Relaxed structures: P63/mmc V2AlC(10-10) on C2/m AlWO4(20-1)

2 cells of V2AlC(10-10) on 2 of AlWO4(20-1), with [1-210] along [010]; the film is strained by −0.9% and −3.8% in the plane and +1.8% along its normal. The learned potential PET-MAD placed the film on the substrate, for up to three pairs of terminations. DFT then relaxed up to 6 Å on each side of the interface, with the rest of the substrate held and the rest of the film rigid, and the same atoms of each slab alone.

The interface (48 Al, 20 C, 112 O, 40 V and 28 W atoms), relaxed in r2SCAN+rVV10:
248
Lattice="5.7096 0 0 0 12.6005 0 0 0 50.4" pbc="T T F"
O 0.003 0.028 6.798
O 2.857 6.328 6.798
O -0.001 6.24 7.048
O 2.854 12.54 7.048
O 1.408 1.936 8.173
O 4.301 1.933 8.172
O 1.464 4.305 8.167
O 4.245 4.303 8.168
W 1.528 6.264 8.19
W 4.185 6.264 8.187
O 1.446 8.233 8.172
O 4.263 8.236 8.173
O 1.391 10.604 8.168
O 4.318 10.605 8.167
W 1.33 12.564 8.187
W 4.383 12.565 8.19
Al 0 3.148 8.373
Al 2.855 9.448 8.373
Al 2.855 3.077 8.534
Al 0 9.378 8.534
O 0 6.297 9.544
O 2.855 12.597 9.544
O 2.853 6.253 9.668
O 5.708 12.553 9.668
O 5.707 3.159 10.145
O 2.853 9.459 10.145
O 2.856 3.108 10.318
O 0.001 9.408 10.318
Al 2.854 0.025 11.47
Al 5.709 6.325 11.47
O 1.387 1.226 11.562
O 4.321 1.225 11.562
W 1.299 3.134 11.632
W 4.411 3.133 11.632
O 1.399 5.04 11.565
O 4.31 5.04 11.566
O 1.466 7.525 11.562
O 4.242 7.527 11.562
W 1.556 9.433 11.632
W 4.154 9.434 11.632
O 1.456 11.34 11.566
O 4.254 11.34 11.565
Al 2.854 6.242 11.675
Al 5.709 12.543 11.675
O 2.855 3.146 12.911
O 0 9.446 12.911
O 0 3.112 13.1
O 2.855 9.412 13.1
O 2.855 0.006 13.401
O 0 6.307 13.401
O 2.855 6.273 13.59
O 0 12.573 13.59
Al 2.855 3.166 14.784
Al 0 9.466 14.784
O 1.448 1.886 14.893
O 4.261 1.886 14.893
O 1.407 4.386 14.883
O 4.303 4.386 14.883
W 1.302 6.286 14.888
W 4.407 6.286 14.888
O 1.407 8.186 14.893
O 4.303 8.186 14.893
O 1.448 10.686 14.883
O 4.261 10.686 14.883
W 1.552 12.586 14.888
W 4.157 12.586 14.888
Al 0 3.106 14.992
Al 2.855 9.406 14.992
O 0 -0.001 16.186
O 2.855 6.3 16.186
O 0 6.266 16.375
O 2.855 12.566 16.375
O 2.855 3.16 16.676
O 0 9.46 16.676
O 0 3.126 16.865
O 2.855 9.426 16.865
Al 0 0.02 18.059
Al 2.855 6.32 18.059
O 1.448 1.239 18.158
O 4.261 1.239 18.158
W 1.552 3.14 18.163
W 4.157 3.14 18.163
O 1.448 5.04 18.168
O 4.261 5.04 18.168
O 1.407 7.54 18.158
O 4.303 7.54 18.158
W 1.302 9.44 18.163
W 4.407 9.44 18.163
O 1.407 11.34 18.168
O 4.303 11.34 18.168
Al 0 6.26 18.267
Al 2.855 12.56 18.267
O 0 3.153 19.461
O 2.855 9.453 19.461
O 2.855 3.119 19.65
O 0 9.419 19.65
O 0 0.014 19.951
O 2.855 6.314 19.951
O 0 6.28 20.14
O 2.855 12.58 20.14
Al 0 3.173 21.334
Al 2.855 9.473 21.334
O 1.407 1.893 21.443
O 4.303 1.893 21.443
O 1.448 4.393 21.433
O 4.261 4.393 21.433
W 1.552 6.293 21.438
W 4.157 6.293 21.438
O 1.448 8.194 21.443
O 4.261 8.194 21.443
O 1.407 10.693 21.433
O 4.303 10.693 21.433
W 1.302 12.593 21.438
W 4.407 12.593 21.438
Al 2.855 3.113 21.542
Al 0 9.413 21.542
O 2.855 0.006 22.736
O 0 6.307 22.736
O 2.855 6.273 22.925
O 0 12.573 22.925
O 0 3.167 23.226
O 2.855 9.467 23.226
O 2.855 3.133 23.415
O 0 9.433 23.415
Al 2.855 0.036 24.608
Al 0 6.336 24.634
O 1.403 1.242 24.681
O 4.306 1.242 24.681
W 1.295 3.136 24.694
W 4.415 3.136 24.694
O 1.449 7.553 24.707
O 4.261 7.553 24.706
W 1.558 9.446 24.708
W 4.152 9.446 24.708
O 1.405 5.043 24.789
O 4.305 5.043 24.789
O 1.45 11.35 24.768
O 4.26 11.35 24.768
Al 0 12.575 24.847
Al 2.855 6.28 24.871
O 2.855 3.082 26.002
O 0 9.452 26.048
O 0 2.99 26.193
O 2.855 9.401 26.218
O 2.855 0.138 26.513
O 0 6.455 26.541
O 0 0.085 26.744
O 2.855 6.432 26.751
Al 2.854 3.301 27.767
O 1.404 4.419 27.911
O 4.305 4.419 27.911
Al 0 9.517 27.86
W 1.609 0.026 28.041
W 4.1 0.026 28.041
Al 0 3.227 27.954
Al 2.855 9.437 28.008
W 1.256 6.354 28.066
W 4.453 6.354 28.066
O 1.452 10.694 28.167
O 4.257 10.695 28.167
O 1.397 8.309 28.309
O 4.312 8.309 28.309
O 1.481 2.084 28.418
O 4.228 2.084 28.417
O 0 0.088 29.379
O 2.855 6.061 29.398
O 2.855 0.06 29.591
O 0 5.959 29.57
Al 1.449 2.674 30.418
Al 4.259 2.674 30.418
V 2.854 5.098 31.029
V -0.001 0.41 31.225
V 5.709 4.946 31.185
V 2.854 0.492 31.389
C 1.431 6.012 32
C 4.277 6.012 32
C 1.416 11.947 32.047
C 4.292 11.947 32.047
Al 2.854 2.696 32.877
Al 5.709 2.653 32.85
V 2.854 6.933 32.99
V 5.709 6.942 32.979
V 2.854 10.989 33.006
V 5.709 10.996 33.007
V 1.426 4.748 33.711
V 4.282 4.748 33.711
V 1.423 0.585 33.776
V 4.285 0.585 33.776
Al 1.427 8.963 33.837
Al 4.282 8.963 33.837
C 2.854 5.812 34.618
C 5.709 5.817 34.612
C -0.001 12.099 34.648
C 2.854 12.101 34.643
Al 1.423 2.673 35.403
Al 4.285 2.673 35.403
V 1.427 6.906 35.492
V 4.281 6.906 35.492
V 1.427 11.012 35.509
V 4.282 11.012 35.509
V -0.001 0.613 36.295
V 2.854 0.615 36.29
V 2.853 4.72 36.283
V 5.708 4.722 36.282
Al 2.854 8.958 36.353
Al 5.709 8.961 36.353
C 1.426 5.815 37.163
C 4.28 5.815 37.163
C 1.427 12.115 37.164
C 4.282 12.115 37.164
Al 0 2.664 37.948
Al 2.855 2.664 37.948
V 2.854 6.904 38.03
V 5.709 6.904 38.03
V 0.001 11.026 38.032
V 2.855 11.026 38.032
V 1.427 0.641 38.806
V 4.282 0.641 38.806
V 1.428 4.689 38.807
V 4.282 4.689 38.807
Al 1.427 8.963 38.891
Al 4.282 8.963 38.891
C 0 5.748 39.682
C 2.854 5.748 39.682
C 0 12.182 39.681
C 2.855 12.182 39.681
Al 1.43 2.663 40.406
Al 4.285 2.663 40.406
V 1.428 6.849 40.56
V 4.283 6.849 40.56
V 1.429 11.079 40.558
V 4.284 11.079 40.558
V 0.002 0.7 41.331
V 2.857 0.7 41.331
V 0.001 4.624 41.329
V 2.856 4.624 41.329
Al 0 8.964 41.342
Al 2.855 8.964 41.342
C 1.429 5.593 42.296
C 4.283 5.593 42.296
C 1.43 12.329 42.297
C 4.285 12.329 42.297
V 0.003 6.806 42.851
V 2.858 6.806 42.851
V 0.004 11.117 42.851
V 2.859 11.117 42.851
Al 1.428 8.96 43.68
Al 4.283 8.96 43.68

The strained slab of P63/mmc V2AlC(10-10) alone (20 Al, 20 C and 40 V atoms), relaxed in r2SCAN+rVV10:
80
Lattice="5.7096 0 0 0 12.6005 0 0 0 26.88" pbc="T T F"
Al 1.425 2.668 6.748
Al 4.28 2.668 6.748
V 2.853 0.591 7.697
V 5.708 0.591 7.697
V 2.853 4.746 7.696
V 5.708 4.746 7.696
C 1.425 5.972 8.247
C 4.28 5.972 8.247
C 1.426 11.965 8.247
C 4.28 11.965 8.247
V 2.853 6.923 9.226
V 5.708 6.923 9.226
V 2.853 11.014 9.227
V 5.708 11.014 9.227
Al 2.852 2.668 9.254
Al 5.707 2.668 9.254
V 1.425 0.562 10.045
V 4.28 0.562 10.045
V 1.425 4.775 10.045
V 4.28 4.775 10.045
Al 1.426 8.969 10.079
Al 4.28 8.969 10.079
C 2.852 5.865 10.912
C 5.707 5.865 10.912
C 2.853 12.073 10.913
C 5.707 12.073 10.913
Al 1.425 2.669 11.696
Al 4.28 2.669 11.696
V 1.425 6.931 11.781
V 4.28 6.931 11.781
V 1.425 11.007 11.782
V 4.28 11.007 11.782
V 2.853 0.606 12.56
V 5.707 0.606 12.56
V 2.852 4.731 12.56
V 5.707 4.731 12.56
Al 2.853 8.969 12.636
Al 5.707 8.969 12.636
C 1.424 5.819 13.442
C 4.279 5.819 13.442
C 1.425 12.119 13.443
C 4.28 12.119 13.443
Al 2.853 2.669 14.227
Al 5.708 2.669 14.227
V 2.852 6.908 14.309
V 5.707 6.908 14.309
V 2.854 11.031 14.31
V 5.708 11.031 14.31
V 1.426 0.645 15.084
V 4.28 0.645 15.084
V 1.426 4.693 15.085
V 4.281 4.693 15.085
Al 1.426 8.968 15.169
Al 4.281 8.968 15.169
C 2.853 5.752 15.96
C 5.708 5.752 15.96
C 2.853 12.186 15.96
C 5.708 12.186 15.96
Al 1.428 2.668 16.685
Al 4.283 2.668 16.685
V 1.426 6.853 16.839
V 4.281 6.853 16.839
V 1.428 11.084 16.836
V 4.283 11.084 16.836
V 0 0.704 17.61
V 2.855 0.704 17.61
V 0 4.628 17.608
V 2.854 4.628 17.608
Al 2.853 8.968 17.621
Al 5.708 8.968 17.621
C 1.427 5.597 18.575
C 4.282 5.597 18.575
C 1.428 12.334 18.576
C 4.283 12.334 18.576
V 0.001 6.811 19.13
V 2.856 6.811 19.13
V 0.002 11.122 19.129
V 2.857 11.122 19.129
Al 1.426 8.964 19.959
Al 4.281 8.964 19.959
